Relaxed structures: I41/amd YSi2(101) on Fm-3m CoSi2(111)

5 cells of YSi2(101) on 12 of CoSi2(111), with [11-1] along [10-1]; the film is strained by +3.1% and −5.0% in the plane and +1.7% along its normal. The learned potential PET-MAD placed the film on the substrate, for up to three pairs of terminations. DFT then relaxed up to 6 Å on each side of the interface, with the rest of the substrate held and the rest of the film rigid, and the same atoms of each slab alone.

The interface (48 Co, 176 Si and 40 Y atoms), relaxed in r2SCAN+rVV10:
264
Lattice="7.5065 0 0 -3.7533 19.5026 0 0 0 40.32" pbc="T T F"
Si -0.005 2.168 6.953
Si 3.748 2.168 6.953
Si 1.871 5.418 6.953
Si 5.625 5.418 6.953
Si -0.005 8.669 6.953
Si 3.748 8.669 6.953
Si -1.882 11.919 6.953
Si 1.871 11.919 6.953
Si -0.005 15.17 6.953
Si 3.748 15.17 6.953
Si -1.882 18.42 6.953
Si 1.871 18.42 6.953
Co 3.749 -0.002 7.57
Co 7.502 -0.002 7.57
Co 1.873 3.248 7.57
Co 5.626 3.248 7.57
Co -0.004 6.499 7.57
Co 3.749 6.499 7.57
Co 1.873 9.749 7.57
Co 5.626 9.749 7.57
Co -0.004 13 7.57
Co 3.749 13 7.57
Co -1.881 16.25 7.57
Co 1.873 16.25 7.57
Si 1.873 1.083 8.347
Si 5.626 1.083 8.347
Si -0.004 4.333 8.347
Si 3.749 4.333 8.347
Si 1.873 7.584 8.347
Si 5.626 7.584 8.347
Si -0.004 10.834 8.347
Si 3.749 10.834 8.347
Si -1.88 14.085 8.347
Si 1.873 14.085 8.347
Si -0.004 17.335 8.347
Si 3.749 17.335 8.347
Si 3.75 0.002 9.871
Si 7.504 0.002 9.871
Si 1.874 3.252 9.871
Si 5.627 3.252 9.871
Si -0.003 6.502 9.871
Si 3.75 6.502 9.871
Si 1.874 9.753 9.871
Si 5.627 9.753 9.871
Si -0.003 13.003 9.871
Si 3.75 13.003 9.871
Si -1.879 16.254 9.871
Si 1.874 16.254 9.871
Co 1.87 1.084 10.644
Co 5.623 1.084 10.644
Co -0.007 4.334 10.644
Co 3.747 4.334 10.644
Co 1.87 7.585 10.644
Co 5.623 7.585 10.644
Co -0.007 10.835 10.644
Co 3.747 10.835 10.644
Co -1.883 14.085 10.644
Co 1.87 14.085 10.644
Co -0.007 17.336 10.644
Co 3.747 17.336 10.644
Si -0.003 2.168 11.411
Si 3.75 2.168 11.411
Si 1.873 5.418 11.411
Si 5.626 5.418 11.411
Si -0.003 8.669 11.411
Si 3.75 8.669 11.411
Si -1.88 11.919 11.411
Si 1.873 11.919 11.411
Si -0.003 15.17 11.411
Si 3.75 15.17 11.411
Si -1.88 18.42 11.411
Si 1.873 18.42 11.411
Si 1.855 1.137 12.95
Si 1.857 7.61 12.947
Si -0.02 10.882 12.942
Si 3.736 10.867 12.937
Si -1.895 14.145 12.947
Si 1.869 14.108 12.935
Si -0.004 17.381 12.937
Si 3.726 17.364 12.945
Si 5.615 1.125 12.955
Si -0.024 4.38 12.951
Si 3.721 4.367 12.95
Si 5.603 7.62 12.954
Co -0.014 2.225 13.722
Co 3.725 2.209 13.722
Co 1.85 5.447 13.729
Co 5.59 5.45 13.703
Co -0.019 8.707 13.687
Co 3.72 8.706 13.701
Co 1.873 11.943 13.723
Co -1.914 11.98 13.691
Co 0.011 15.218 13.702
Co 3.71 15.197 13.74
Co -1.898 18.457 13.672
Co 1.86 18.451 13.732
Si 3.727 0.043 14.438
Si -0.027 6.539 14.447
Si 5.612 9.802 14.421
Si -0.013 13.039 14.412
Si -1.894 16.287 14.407
Si 7.485 0.05 14.452
Si 1.86 3.298 14.522
Si 5.597 3.284 14.479
Si 3.711 6.534 14.484
Si 1.838 9.778 14.464
Si 3.726 13.035 14.508
Si 1.86 16.295 14.518
Si 3.649 8.701 15.949
Si -1.889 12.007 15.942
Si -1.932 18.477 15.917
Si -0.026 2.243 15.994
Si 3.718 2.229 16.014
Si 5.542 5.441 15.967
Si 1.843 5.482 16.029
Si -0.01 8.737 15.961
Si 1.844 11.942 15.98
Si -0.009 15.216 15.955
Si 3.681 15.176 16.012
Si 1.83 18.46 16
Co 3.668 0.053 16.748
Co -0.077 6.561 16.731
Co 5.601 9.872 16.71
Co 0.005 13.04 16.686
Co -1.915 16.259 16.665
Co 7.474 0.058 16.77
Co 5.579 3.292 16.822
Co 3.695 6.578 16.826
Co 1.874 3.316 16.932
Co 1.785 9.751 16.865
Co 3.726 13.033 16.945
Co 1.845 16.291 16.996
Si 5.579 7.726 17.086
Si 3.673 10.816 17.231
Si -1.791 14.103 17.329
Si -0.141 17.375 17.34
Si 3.825 17.389 17.319
Si 1.811 1.112 17.432
Si -0.069 4.454 17.406
Si 5.58 1.1 17.463
Si -0.026 10.92 17.516
Si 1.769 14.107 17.474
Si 3.782 4.454 17.645
Si 1.772 7.578 17.628
Si 0.326 19.208 18.961
Si 1.568 3.507 19.149
Si 2.236 10.123 19.084
Si 2.665 12.634 19.188
Si 1.264 16.798 19.206
Y 4.06 15.196 19.286
Y 5.215 11.136 19.44
Y 6.101 3.093 19.607
Y 5.484 6.767 19.591
Y 3.32 19.014 19.587
Si 0.523 11.673 20.079
Si 3.54 4.497 20.191
Si 0.979 7.572 20.225
Si -0.549 15.72 20.428
Si 2.384 0.028 20.612
Si 0.962 1.904 20.919
Si 0.282 5.304 20.895
Si -0.561 9.287 20.919
Si -1.245 13.41 20.863
Si -2.194 17.306 20.982
Si 3.953 12.868 21.337
Si 4.69 8.837 21.47
Si 3.05 16.689 21.48
Si 6.217 1.127 21.687
Si 5.487 4.955 21.668
Y 2.146 10.156 22.106
Y 1.369 14.097 22.162
Y 3.6 2.408 22.321
Y 2.864 6.332 22.323
Y 0.6 18.072 22.284
Y -0.811 7.295 23.242
Y -1.555 11.212 23.156
Y -2.307 15.124 23.185
Y -0.066 3.418 23.271
Y -3.099 19.012 23.298
Si 3.44 12.613 23.705
Si 4.143 8.707 23.803
Si 2.648 16.511 23.817
Si 5.596 0.899 23.895
Si 4.849 4.788 23.894
Si 1.955 8.06 24.445
Si 1.235 11.952 24.369
Si 0.461 15.839 24.426
Si 3.424 0.217 24.519
Si 2.671 4.128 24.476
Si 1.945 1.945 24.833
Si 1.194 5.846 24.833
Si 0.444 9.746 24.833
Si -0.307 13.646 24.833
Si -1.058 17.547 24.833
Si -0.245 1.32 25.463
Si -0.996 5.22 25.463
Si -1.746 9.121 25.463
Si -2.497 13.021 25.463
Si -3.248 16.922 25.463
Y 4.656 2.671 26.112
Y 3.905 6.571 26.112
Y 3.154 10.472 26.112
Y 2.404 14.372 26.112
Y 1.653 18.273 26.112
Y 0.977 3.691 27.073
Y 0.226 7.591 27.073
Y -0.525 11.492 27.073
Y -1.275 15.392 27.073
Y -2.026 19.293 27.073
Si 6.627 1.143 27.717
Si 5.876 5.043 27.717
Si 5.125 8.944 27.717
Si 4.375 12.844 27.717
Si 3.624 16.745 27.717
Si 4.441 0.511 28.352
Si 3.69 4.412 28.352
Si 2.939 8.313 28.352
Si 2.189 12.213 28.352
Si 1.438 16.114 28.352
Si 2.92 2.212 28.714
Si 2.169 6.112 28.714
Si 1.418 10.013 28.714
Si 0.668 13.913 28.714
Si -0.083 17.814 28.714
Si 0.754 1.598 29.301
Si 0.004 5.498 29.301
Si -0.747 9.399 29.301
Si -1.497 13.299 29.301
Si -2.248 17.2 29.301
Y 5.635 2.932 29.956
Y 4.884 6.833 29.956
Y 4.133 10.733 29.956
Y 3.383 14.634 29.956
Y 2.632 18.534 29.956
Y 2.766 0.05 30.956
Y 2.015 3.95 30.956
Y 1.265 7.851 30.956
Y 0.514 11.751 30.956
Y -0.237 15.652 30.956
Si 0.172 1.411 31.528
Si -0.579 5.311 31.528
Si -1.329 9.212 31.528
Si -2.08 13.113 31.528
Si -2.831 17.013 31.528
Si 5.457 0.807 32.248
Si 4.707 4.708 32.248
Si 3.956 8.608 32.248
Si 3.205 12.509 32.248
Si 2.455 16.41 32.248
Si 3.931 2.507 32.774
Si 3.18 6.408 32.774
Si 2.429 10.308 32.774
Si 1.679 14.209 32.774
Si 0.928 18.109 32.774
Si 1.734 1.728 33.289
Si 0.983 5.629 33.289
Si 0.233 9.53 33.289
Si -0.518 13.43 33.289
Si -1.269 17.331 33.289
Y 6.819 3.231 33.527
Y 6.068 7.132 33.527
Y 5.318 11.032 33.527
Y 4.567 14.933 33.527
Y 3.816 18.833 33.527

The strained slab of I41/amd YSi2(101) alone (80 Si and 40 Y atoms), relaxed in r2SCAN+rVV10:
120
Lattice="7.5065 0 0 -3.7533 19.5026 0 0 0 26.88" pbc="T T F"
Y 6.196 3.141 6.5
Y 5.445 7.042 6.5
Y 4.695 10.942 6.5
Y 3.944 14.843 6.5
Y 3.193 18.743 6.5
Si 4.519 0.731 6.728
Si 3.768 4.631 6.729
Si 3.017 8.532 6.729
Si 2.267 12.432 6.728
Si 1.516 16.333 6.729
Si 1.577 3.884 7.306
Si 0.826 7.785 7.306
Si 0.076 11.685 7.306
Si -0.675 15.586 7.307
Si -1.426 19.486 7.306
Si 0.779 1.683 7.753
Si 0.028 5.583 7.754
Si -0.722 9.484 7.753
Si -1.473 13.384 7.753
Si -2.224 17.285 7.753
Si 6.094 1.058 8.501
Si 5.343 4.958 8.501
Si 4.593 8.858 8.501
Si 3.842 12.759 8.501
Si 3.091 16.66 8.501
Y 3.511 2.442 9.071
Y 2.76 6.343 9.071
Y 2.01 10.243 9.071
Y 1.259 14.144 9.071
Y 0.509 18.044 9.071
Y -0.156 3.419 10.062
Y -0.906 7.319 10.062
Y -1.657 11.22 10.061
Y -2.408 15.12 10.061
Y -3.158 19.021 10.061
Si 5.493 0.889 10.738
Si 4.742 4.789 10.739
Si 3.992 8.69 10.738
Si 3.241 12.59 10.738
Si 2.49 16.491 10.738
Si 3.327 0.235 11.321
Si 2.576 4.136 11.321
Si 1.825 8.037 11.321
Si 1.075 11.937 11.321
Si 0.324 15.838 11.321
Si 1.85 1.96 11.679
Si 1.099 5.861 11.679
Si 0.349 9.761 11.679
Si -0.402 13.662 11.679
Si -1.153 17.562 11.679
Si 7.167 1.335 12.309
Si 6.416 5.235 12.309
Si 5.665 9.136 12.309
Si 4.915 13.036 12.309
Si 4.164 16.937 12.309
Y 4.561 2.686 12.958
Y 3.81 6.586 12.958
Y 3.06 10.487 12.958
Y 2.309 14.387 12.958
Y 1.558 18.288 12.958
Y 0.882 3.706 13.919
Y 0.131 7.607 13.919
Y -0.62 11.507 13.919
Y -1.37 15.408 13.919
Y -2.121 19.308 13.919
Si 6.532 1.158 14.564
Si 5.781 5.058 14.564
Si 5.031 8.959 14.564
Si 4.28 12.86 14.564
Si 3.529 16.76 14.564
Si 4.346 0.527 15.198
Si 3.595 4.427 15.198
Si 2.845 8.328 15.198
Si 2.094 12.228 15.198
Si 1.343 16.129 15.198
Si 2.825 2.227 15.56
Si 2.074 6.127 15.56
Si 1.324 10.028 15.56
Si 0.573 13.928 15.56
Si -0.178 17.829 15.56
Si 0.66 1.613 16.147
Si -0.091 5.513 16.147
Si -0.842 9.414 16.147
Si -1.592 13.315 16.147
Si -2.343 17.215 16.147
Y 5.54 2.947 16.803
Y 4.789 6.848 16.803
Y 4.038 10.748 16.803
Y 3.288 14.649 16.803
Y 2.537 18.549 16.803
Y 2.671 0.065 17.802
Y 1.921 3.966 17.802
Y 1.17 7.866 17.802
Y 0.419 11.767 17.802
Y -0.331 15.667 17.802
Si 0.077 1.426 18.374
Si -0.674 5.327 18.374
Si -1.424 9.227 18.374
Si -2.175 13.128 18.374
Si -2.926 17.028 18.374
Si 5.363 0.823 19.095
Si 4.612 4.723 19.095
Si 3.861 8.624 19.095
Si 3.111 12.524 19.095
Si 2.36 16.425 19.095
Si 3.836 2.522 19.621
Si 3.085 6.423 19.621
Si 2.335 10.324 19.621
Si 1.584 14.224 19.621
Si 0.833 18.125 19.621
Si 1.639 1.744 20.135
Si 0.888 5.644 20.135
Si 0.138 9.545 20.135
Si -0.613 13.445 20.135
Si -1.363 17.346 20.135
Y 6.724 3.246 20.373
Y 5.973 7.147 20.373
Y 5.223 11.047 20.373
Y 4.472 14.948 20.373
Y 3.721 18.849 20.373
